Relaxed point defects in Ba2PAgO5 (Pbcm)

Each is one defect in a periodic cell, named by the atoms that it adds and removes. Nearby atoms may have rearranged, and its site needn't be the most stable one. Unless it was free, the lattice is the bulk crystal's, which may come from another functional.

Ag in place of one O atom (Ag9Ba16O39P8, charge +1), loosely relaxed in r2SCAN:
72
Lattice="7.0549 -7.5584 0 -7.0549 -7.5584 0 0 0 -11.6401" pbc="T T T"
Ba 4.618 -5.653 -11.633
P -1.33 -2.001 -11.614
O 4.905 -8.282 -11.393
O 2.161 -12.073 -11.268
O 2.005 -4.483 -11.211
O -2.007 -8.313 -11.141
O 0.325 -13.578 -10.462
O -0.197 -9.937 -10.522
O 0.198 -6.053 -10.468
O -0.914 -2.517 -10.186
Ag 4.204 -9.996 -9.079
O -4.453 -9.676 -8.787
Ba 0.861 -11.585 -8.71
Ag -3.177 -11.354 -8.732
Ba -0.45 -7.963 -8.726
Ag -3.803 -7.669 -8.72
Ba 6.47 -7.694 -8.71
Ag 3.185 -7.312 -8.702
O 4.591 -5.759 -8.727
Ag -3.033 -5.168 -8.718
Ba 0.726 -4.03 -8.714
O 2.288 -9.22 -8.639
O -0.273 -9.977 -6.966
O 0.23 -6.061 -6.997
O -0.22 -2.235 -7.023
O 0.333 -13.596 -6.945
O -2.055 -8.326 -6.33
O 4.975 -8.299 -6.278
O 2.075 -4.521 -6.271
O 2.153 -12.093 -6.119
Ba -4.637 -9.473 -5.816
P -1.187 -9.496 -5.824
Ba 2.435 -9.476 -5.768
P 1.173 -5.686 -5.833
Ba 4.656 -5.675 -5.805
P -1.157 -1.898 -5.846
P 1.22 -13.254 -5.73
Ba -2.375 -5.756 -5.57
O 2.069 -6.861 -5.411
O -2.03 -3.096 -5.433
O -2.118 -10.619 -5.331
O -4.965 -6.888 -5.285
O -0.282 -9.062 -4.652
O 0.277 -12.89 -4.567
O 0.281 -5.299 -4.631
O -0.266 -1.502 -4.649
Ag 3.263 -11.412 -2.961
O 2.649 -9.374 -2.955
Ba -0.728 -11.126 -2.92
O -4.527 -9.418 -2.899
Ag -3.283 -7.685 -2.921
Ag 3.858 -7.609 -2.924
Ba 0.712 -7.341 -2.947
O -2.595 -5.659 -2.917
O 4.432 -5.595 -2.904
Ag 3.177 -3.866 -2.906
Ba -0.578 -3.51 -2.914
Ba -6.432 -7.393 -2.834
O 0.284 -12.838 -1.188
O -0.271 -9.054 -1.208
O 0.229 -5.323 -1.204
O -0.084 -1.724 -0.82
O -2.19 -3.071 -0.66
O -2.068 -10.62 -0.472
O -4.976 -6.867 -0.471
O 2.049 -6.835 -0.413
Ba -2.399 -5.754 -0.25
Ba 2.329 -9.471 -0.21
P 1.219 -13.224 -0.024
Ba -4.509 -9.47 0
P -1.142 -9.482 -0.007
P 1.129 -5.675 0.001

Ag in place of one O atom (Ag9Ba16O39P8, charge -1), loosely relaxed in r2SCAN:
72
Lattice="7.0549 -7.5584 0 -7.0549 -7.5584 0 0 0 -11.6401" pbc="T T T"
Ba -4.595 -9.453 -11.588
Ba 2.468 -9.443 -11.623
Ba 4.636 -5.66 -11.627
O 2.113 -12.057 -11.338
O -1.984 -8.321 -11.255
O 5.014 -8.267 -11.291
O 2.031 -4.506 -11.254
O 0.304 -13.577 -10.484
O -0.294 -10.025 -10.503
O 0.204 -6.049 -10.488
O -0.165 -2.183 -10.53
Ba 0.944 -11.581 -8.736
Ag -3.231 -11.423 -8.736
Ag 4.051 -10.22 -8.735
O -4.495 -9.794 -8.736
O 2.019 -8.931 -8.723
Ba -0.5 -7.967 -8.736
Ag -3.862 -7.714 -8.737
Ba 6.432 -7.746 -8.737
Ag 3.153 -7.239 -8.732
O 4.628 -5.771 -8.737
Ag -3.009 -5.275 -8.738
Ba 0.563 -3.989 -8.737
O 0.303 -13.577 -6.99
O -0.305 -10.035 -6.972
O 0.209 -6.051 -6.987
O -0.168 -2.183 -6.944
O -1.986 -8.322 -6.223
O 5.01 -8.266 -6.186
O 2.03 -4.504 -6.215
O 2.114 -12.057 -6.141
Ba -4.597 -9.45 -5.885
Ba 2.463 -9.441 -5.857
P 1.189 -13.231 -5.784
P -1.147 -9.533 -5.793
P 1.145 -5.694 -5.817
Ba 4.637 -5.658 -5.844
P -1.117 -1.867 -5.777
Ba -2.406 -5.712 -5.657
O 2.068 -6.86 -5.412
O -2.109 -10.627 -5.288
O -4.981 -6.853 -5.337
O -1.987 -3.063 -5.348
O -0.172 -9.163 -4.651
O 0.234 -12.877 -4.626
O 0.241 -5.367 -4.607
O -0.218 -1.488 -4.585
Ag 3.263 -11.371 -2.914
Ba -0.711 -11.159 -2.917
O -4.426 -9.371 -2.915
O 2.682 -9.356 -2.911
Ag -3.178 -7.665 -2.917
Ag 3.901 -7.607 -2.915
Ba 0.774 -7.401 -2.916
Ba -6.299 -7.335 -2.918
O -2.619 -5.613 -2.916
O 4.429 -5.579 -2.916
Ag 3.204 -3.831 -2.916
Ba -0.608 -3.546 -2.917
O 0.232 -12.881 -1.209
O -0.172 -9.164 -1.187
O 0.245 -5.365 -1.228
O -0.212 -1.49 -1.25
O -2.102 -10.63 -0.54
O -4.981 -6.854 -0.499
O -1.984 -3.064 -0.488
O 2.065 -6.863 -0.416
Ba -2.406 -5.71 -0.179
P 1.189 -13.233 -0.052
P -1.113 -1.868 -0.058
P -1.142 -9.531 -0.041
P 1.144 -5.694 -0.015

Ag in place of one O atom (Ag9Ba16O39P8, charge -3), loosely relaxed in r2SCAN:
72
Lattice="7.0549 -7.5584 0 -7.0549 -7.5584 0 0 0 -11.6401" pbc="T T T"
P -1.111 -9.389 -11.639
P -1.109 -1.885 -11.61
O 1.921 -12.003 -11.444
Ba -4.607 -9.432 -11.434
Ba 2.53 -9.425 -11.354
O -2.106 -8.24 -11.389
O 1.969 -4.488 -11.423
O 5.052 -8.256 -11.214
O 0.179 -13.601 -10.572
O -0.277 -9.597 -10.36
O -0.193 -2.224 -10.425
Ag 0.944 -7.168 -9.787
O -1.545 -5.51 -9.337
Ag -3.027 -4.148 -8.874
O 2.654 -10.203 -8.772
O -4.15 -9.65 -8.751
Ba 0.559 -4.185 -8.775
Ba 0.503 -11.635 -8.731
Ag -3.055 -11.335 -8.705
Ba -1.753 -7.99 -8.656
Ba 6.314 -7.752 -8.714
Ag -4.564 -6.695 -8.68
Ag 3.16 -6.677 -8.608
O 5.054 -5.509 -8.597
O -0.416 -9.751 -7.03
O -0.24 -2.271 -7.039
O 0.181 -13.599 -6.829
O 0.014 -5.992 -6.784
Ba 2.417 -9.336 -6.353
O 5.019 -8.277 -6.261
O 1.996 -4.497 -6.296
O 1.952 -11.981 -6.041
Ba -4.663 -9.415 -6.05
O -2.149 -8.262 -5.992
P -1.152 -1.91 -5.85
Ba 4.612 -5.666 -5.751
P 1.102 -5.638 -5.77
P 1.106 -13.205 -5.676
P -1.201 -9.457 -5.746
Ba -2.53 -5.61 -5.736
O 2.024 -6.828 -5.419
O -2.067 -3.068 -5.437
O -2.088 -10.643 -5.325
O -5.011 -6.804 -5.266
O -0.229 -1.567 -4.665
O -0.199 -9.158 -4.628
O 0.178 -12.908 -4.48
O 0.384 -5.213 -4.47
Ag 3.195 -11.294 -2.991
Ag -3.185 -7.578 -2.952
Ba 0.807 -7.42 -2.984
O -2.668 -5.522 -3.028
Ba -0.718 -11.108 -2.868
O -4.396 -9.319 -2.877
O 2.718 -9.287 -2.912
Ag 3.927 -7.559 -2.917
Ba -6.318 -7.439 -2.915
O 4.44 -5.51 -2.927
Ag 3.188 -3.78 -2.888
Ba -0.728 -3.566 -2.874
O 0.126 -12.983 -1.301
O -0.15 -9.087 -1.154
O 0.117 -5.447 -1.235
O -0.195 -1.554 -1.162
O 2.234 -6.756 -0.817
O -5.034 -6.842 -0.513
O -2.022 -3.051 -0.381
O -1.94 -10.638 -0.349
P 1.081 -13.244 -0.118
P 1.179 -5.797 -0.133
Ba -2.513 -5.647 -0.132
Ba 4.6 -5.655 -0.029

Ag in place of one Ba atom (Ag9Ba15O40P8, charge -1), loosely relaxed in r2SCAN:
72
Lattice="7.0549 -7.5584 0 -7.0549 -7.5584 0 0 0 -11.6401" pbc="T T T"
O 2.124 -12.01 -11.609
Ba -2.486 -5.687 -11.577
P 1.136 -5.682 -11.628
Ba 4.619 -5.655 -11.618
P -1.097 -1.89 -11.592
Ba 2.451 -9.437 -11.526
O -2.008 -8.304 -11.197
O 5.093 -8.231 -11.219
O 2.034 -4.493 -11.232
O -0.213 -9.898 -10.472
O 0.281 -13.267 -10.392
O 0.227 -6.026 -10.428
O -0.138 -2.168 -10.417
Ag 0.21 -11.516 -8.73
Ag 3.243 -11.397 -8.732
Ag -3.057 -11.318 -8.731
O -4.322 -9.614 -8.732
O 2.433 -9.418 -8.731
Ba -0.578 -7.915 -8.732
Ag -3.824 -7.585 -8.732
Ba 6.541 -7.589 -8.735
Ag 3.272 -7.519 -8.729
O 4.483 -5.809 -8.732
O -2.857 -5.731 -8.732
Ba 0.773 -3.969 -8.731
O 0.282 -13.28 -7.068
O -0.214 -9.904 -6.994
O 0.23 -6.027 -7.036
O -0.137 -2.165 -7.05
O -2.005 -8.306 -6.268
O 5.09 -8.233 -6.249
O 2.039 -4.495 -6.235
O 2.129 -12.013 -5.871
Ba 2.452 -9.44 -5.936
Ba -2.48 -5.686 -5.887
P -1.097 -1.89 -5.875
P 1.133 -13.169 -5.793
Ba -4.579 -9.462 -5.82
P -1.124 -9.492 -5.823
P 1.14 -5.683 -5.838
Ba 4.623 -5.66 -5.847
O -2.015 -3.084 -5.566
O -5.114 -6.905 -5.536
O -2.057 -10.632 -5.371
O 2.051 -6.857 -5.442
O 0.152 -12.979 -4.61
O -0.203 -9.117 -4.645
O 0.222 -5.345 -4.647
O -0.221 -1.616 -4.633
Ag 3.172 -11.338 -2.913
Ba -0.673 -11.154 -2.91
O -4.389 -9.313 -2.912
O 2.681 -9.297 -2.914
Ag 3.867 -7.551 -2.912
Ag -3.225 -7.544 -2.91
Ba -6.352 -7.416 -2.913
Ba 0.756 -7.388 -2.913
O -2.659 -5.548 -2.912
O 4.405 -5.526 -2.913
Ag 3.211 -3.778 -2.911
Ba -0.78 -3.626 -2.916
O 0.145 -12.987 -1.213
O -0.207 -9.114 -1.181
O 0.216 -5.346 -1.178
O -0.22 -1.62 -1.193
O -2.057 -10.632 -0.451
O 2.048 -6.855 -0.384
O -5.121 -6.906 -0.279
O -2.016 -3.082 -0.262
P 1.128 -13.168 -0.031
Ba -4.577 -9.462 -0.007
P -1.126 -9.489 -0.001

Ba in place of one Ag atom (Ag7Ba17O40P8, charge +1), loosely relaxed in r2SCAN:
72
Lattice="7.0549 -7.5584 0 -7.0549 -7.5584 0 0 0 -11.6401" pbc="T T T"
P -1.164 -9.496 -11.624
P -1.17 -1.946 -11.512
O 2.112 -12.046 -11.308
O 2.046 -4.482 -11.306
O -2.046 -8.314 -11.188
O 5.034 -8.276 -11.144
O 0.226 -13.472 -10.504
O 0.221 -5.97 -10.453
O -0.251 -9.888 -10.449
O -0.285 -2.299 -10.287
Ba 0.844 -11.536 -8.732
Ag -2.914 -11.212 -8.732
O -4.297 -9.584 -8.733
O 2.487 -9.396 -8.732
Ba -0.64 -7.79 -8.732
Ag -3.808 -7.578 -8.733
Ba 6.478 -7.61 -8.733
Ag 3.2 -7.438 -8.733
O -2.818 -5.775 -8.732
O 4.472 -5.743 -8.732
Ba 1.1 -4.059 -8.733
Ba -2.502 -3.338 -8.73
O -0.281 -2.297 -7.176
O 0.229 -13.475 -6.96
O -0.252 -9.889 -7.015
O 0.221 -5.969 -7.012
O -2.048 -8.314 -6.278
O 5.031 -8.277 -6.324
O 2.114 -12.047 -6.157
O 2.048 -4.483 -6.159
P -1.171 -1.945 -5.954
P 1.155 -13.19 -5.764
P -1.165 -9.496 -5.841
Ba -4.597 -9.448 -5.808
Ba 4.588 -5.679 -5.814
P 1.108 -5.648 -5.792
Ba 2.36 -9.404 -5.746
Ba -2.478 -5.788 -5.746
O -2.141 -3.118 -5.691
O -2.09 -10.646 -5.405
O -5.059 -6.865 -5.377
O 1.99 -6.838 -5.374
O -0.253 -9.117 -4.655
O -0.274 -1.686 -4.738
O 0.255 -12.837 -4.568
O 0.171 -5.299 -4.62
Ag 3.137 -11.399 -2.912
Ba -0.799 -11.116 -2.913
O -4.504 -9.357 -2.912
O 2.633 -9.351 -2.913
Ag -3.316 -7.603 -2.912
Ag 3.794 -7.579 -2.912
Ba -6.486 -7.419 -2.912
Ba 0.639 -7.351 -2.912
O -2.691 -5.595 -2.913
O 4.376 -5.578 -2.912
Ag 3.13 -3.834 -2.912
Ba -0.805 -3.591 -2.912
O 0.253 -12.838 -1.257
O -0.251 -9.118 -1.17
O 0.169 -5.3 -1.205
O -0.269 -1.689 -1.085
O 1.99 -6.837 -0.452
O -2.089 -10.646 -0.42
O -5.061 -6.865 -0.446
P 1.153 -13.19 -0.06
Ba 2.361 -9.403 -0.077
Ba -2.48 -5.786 -0.077
O -2.141 -3.117 -0.137
Ba -4.596 -9.448 -0.016
Ba 4.587 -5.678 -0.01
P 1.107 -5.648 -0.033

P in place of one O atom (Ag8Ba16O39P9, charge +1, atomic moments summing to 1.1 μB), loosely relaxed in r2SCAN:
72
Lattice="7.0549 -7.5584 0 -7.0549 -7.5584 0 0 0 -11.6401" pbc="T T T"
P -1.188 -1.904 -11.615
O 2.154 -12.088 -11.221
O 4.944 -8.31 -11.173
O 2.081 -4.503 -11.205
O -2.04 -8.309 -11.119
O 0.339 -13.657 -10.481
O -0.248 -9.96 -10.516
O 0.232 -6.031 -10.472
O -0.286 -2.29 -10.426
Ba 0.726 -11.654 -8.73
Ag -3.113 -11.237 -8.73
Ag 3.847 -10.614 -8.73
O -4.383 -9.543 -8.73
O 2.322 -9.153 -8.73
Ba -0.328 -7.947 -8.73
Ba 6.398 -7.771 -8.73
Ag -3.724 -7.583 -8.73
Ag 3.234 -7.267 -8.73
O 4.601 -5.665 -8.729
P -2.953 -5.377 -8.73
Ba 0.766 -4.002 -8.73
O 0.339 -13.657 -6.979
O 0.232 -6.031 -6.987
O -0.288 -2.291 -7.035
O -0.248 -9.96 -6.944
O -2.041 -8.309 -6.342
O 4.943 -8.31 -6.287
O 2.082 -4.504 -6.256
O 2.156 -12.089 -6.242
P 1.234 -13.24 -5.796
Ba -4.639 -9.456 -5.809
P -1.183 -9.475 -5.818
P 1.176 -5.667 -5.82
Ba 4.654 -5.672 -5.814
P -1.189 -1.905 -5.845
Ba 2.409 -9.472 -5.729
Ba -2.353 -5.749 -5.553
O 2.073 -6.846 -5.403
O -2.066 -3.081 -5.376
O -2.116 -10.6 -5.336
O -4.938 -6.848 -5.312
O -0.262 -1.487 -4.685
O 0.297 -12.818 -4.646
O -0.282 -9.038 -4.643
O 0.286 -5.285 -4.617
Ag 3.263 -11.397 -2.91
Ba -0.712 -11.105 -2.91
O -4.511 -9.419 -2.91
O 2.652 -9.377 -2.91
Ag -3.257 -7.702 -2.911
Ag 3.878 -7.617 -2.91
Ba -6.401 -7.312 -2.91
Ba 0.758 -7.33 -2.91
O -2.609 -5.651 -2.91
O 4.469 -5.599 -2.91
Ag 3.204 -3.87 -2.91
Ba -0.595 -3.474 -2.91
O 0.294 -12.82 -1.173
O -0.28 -9.039 -1.177
O 0.283 -5.286 -1.202
O -0.262 -1.487 -1.136
O -2.115 -10.6 -0.483
O -4.939 -6.847 -0.51
O 2.072 -6.846 -0.417
O -2.065 -3.081 -0.444
Ba -2.354 -5.748 -0.267
Ba 2.41 -9.472 -0.09
P 1.232 -13.24 -0.024
Ba -4.639 -9.456 -0.011
P -1.182 -9.475 -0.002
P 1.175 -5.667 0.001
Ba 4.653 -5.672 -0.006

P in place of one O atom (Ag8Ba16O39P9, charge +3), loosely relaxed in r2SCAN:
72
Lattice="7.0549 -7.5584 0 -7.0549 -7.5584 0 0 0 -11.6401" pbc="T T T"
P 1.121 -13.244 -11.636
Ba 4.799 -5.616 -11.631
O 5.134 -8.291 -11.394
O 2.02 -12.043 -11.285
P -1.211 -9.274 -11.349
O 1.991 -4.493 -11.231
O -2.209 -8.198 -10.982
P 0.887 -7.448 -10.892
O -0.066 -2.157 -10.478
O 0.224 -13.557 -10.431
O -0.547 -9.885 -10.15
Ag 3.104 -7.515 -8.909
O 4.311 -5.783 -8.893
Ag -3.232 -11.3 -8.775
O 2.692 -9.569 -8.831
Ag -4.049 -7.457 -8.774
O -2.679 -5.759 -8.83
Ag -3.145 -3.735 -8.787
Ba 0.793 -11.569 -8.686
O -4.425 -9.55 -8.684
Ba 6.272 -7.771 -8.745
Ba 0.703 -3.904 -8.674
Ba -1.062 -7.837 -8.386
O 0.265 -13.637 -7.077
O 0.205 -6.009 -7.096
O -0.381 -9.923 -6.962
O -0.285 -2.232 -7.031
O 4.923 -8.265 -6.309
O 2.02 -4.502 -6.275
O 1.996 -12.057 -6.187
O -2.06 -8.309 -6.006
Ba 2.433 -9.46 -5.927
P 1.108 -5.674 -5.889
Ba 4.554 -5.686 -5.884
P -1.216 -1.858 -5.863
P 1.116 -13.278 -5.847
Ba -4.649 -9.459 -5.818
Ba -2.532 -5.634 -5.81
P -1.206 -9.565 -5.715
O 1.985 -6.874 -5.478
O -5.004 -6.863 -5.417
O -2.112 -3.041 -5.437
O -2.141 -10.696 -5.282
O 0.139 -12.981 -4.695
O 0.182 -5.339 -4.7
O -0.322 -1.471 -4.671
O -0.196 -9.277 -4.588
Ba 0.642 -7.417 -3.144
Ag 3.15 -11.374 -2.987
Ba -0.668 -11.273 -2.977
Ag -3.192 -7.589 -2.972
Ba -6.317 -7.372 -2.954
Ba -0.763 -3.528 -3.047
O 2.567 -9.352 -2.85
O -4.385 -9.335 -2.908
Ag 3.778 -7.579 -2.896
O -2.675 -5.549 -2.939
Ag 3.221 -3.791 -2.897
O 4.359 -5.572 -2.804
O 0.28 -5.329 -1.369
O -0.075 -1.636 -1.264
O 0.194 -12.931 -1.181
O -1.695 -10.238 -0.745
O 0.043 -8.327 -0.383
O -5.023 -6.858 -0.383
O 2.103 -6.906 -0.417
O -1.825 -3.164 -0.367
P 1.173 -5.57 -0.206
Ba 2.853 -9.673 -0.115
Ba -4.615 -9.402 -0.086
Ba -2.613 -5.681 -0.107
P -0.97 -1.911 -0.052

P in place of one O atom (Ag8Ba16O39P9, charge -1), loosely relaxed in r2SCAN:
72
Lattice="7.0549 -7.5584 0 -7.0549 -7.5584 0 0 0 -11.6401" pbc="T T T"
Ba -4.613 -9.442 -11.556
Ba 2.431 -9.424 -11.628
Ba 4.642 -5.655 -11.635
O 2.001 -12.031 -11.401
O -2.026 -8.323 -11.212
O 5.002 -8.283 -11.235
O 2.072 -4.51 -11.243
O 0.289 -13.627 -10.471
O -0.283 -9.98 -10.485
O 0.363 -6.183 -10.498
O -0.261 -2.273 -10.45
Ba 0.84 -11.657 -8.733
Ag -3.257 -11.225 -8.732
Ag 3.757 -10.693 -8.731
O -4.476 -9.507 -8.732
O 2.283 -9.089 -8.73
Ba -0.554 -7.936 -8.734
Ba 6.335 -7.78 -8.732
Ag -3.91 -7.407 -8.732
Ag 3.168 -7.217 -8.73
O 4.543 -5.626 -8.731
P -2.668 -5.365 -8.736
Ba 0.559 -4.109 -8.731
O 0.289 -13.627 -6.992
O -0.287 -9.98 -6.98
O 0.366 -6.187 -6.967
O -0.264 -2.273 -7.016
O -2.027 -8.323 -6.25
O 5.002 -8.282 -6.226
O 2.071 -4.511 -6.222
O 1.999 -12.03 -6.062
Ba -4.615 -9.443 -5.906
P 1.136 -13.255 -5.757
P -1.163 -9.512 -5.805
Ba 2.432 -9.422 -5.834
P 1.217 -5.713 -5.785
Ba 4.641 -5.655 -5.829
P -1.159 -1.909 -5.816
Ba -2.436 -5.723 -5.65
O -2.064 -3.065 -5.36
O -2.098 -10.634 -5.316
O -5.006 -6.863 -5.331
O 2.158 -6.829 -5.286
O -0.205 -9.13 -4.655
O -0.214 -1.552 -4.652
O 0.141 -12.975 -4.611
O 0.258 -5.343 -4.632
Ag 3.216 -11.351 -2.912
Ba -0.702 -11.156 -2.911
O -4.433 -9.348 -2.91
O 2.655 -9.329 -2.912
Ag -3.211 -7.616 -2.912
Ag 3.871 -7.571 -2.912
Ba -6.34 -7.407 -2.912
Ba 0.732 -7.394 -2.912
O -2.642 -5.567 -2.909
O 4.423 -5.544 -2.91
Ag 3.203 -3.8 -2.911
Ba -0.667 -3.564 -2.913
O 0.142 -12.975 -1.212
O -0.206 -9.129 -1.17
O 0.26 -5.341 -1.194
O -0.215 -1.552 -1.172
O -2.096 -10.635 -0.505
O -5.006 -6.863 -0.492
O 2.157 -6.83 -0.536
O -2.062 -3.066 -0.463
Ba -2.435 -5.725 -0.168
P 1.136 -13.255 -0.066
P -1.162 -9.511 -0.018
P 1.216 -5.712 -0.039
P -1.157 -1.909 -0.007
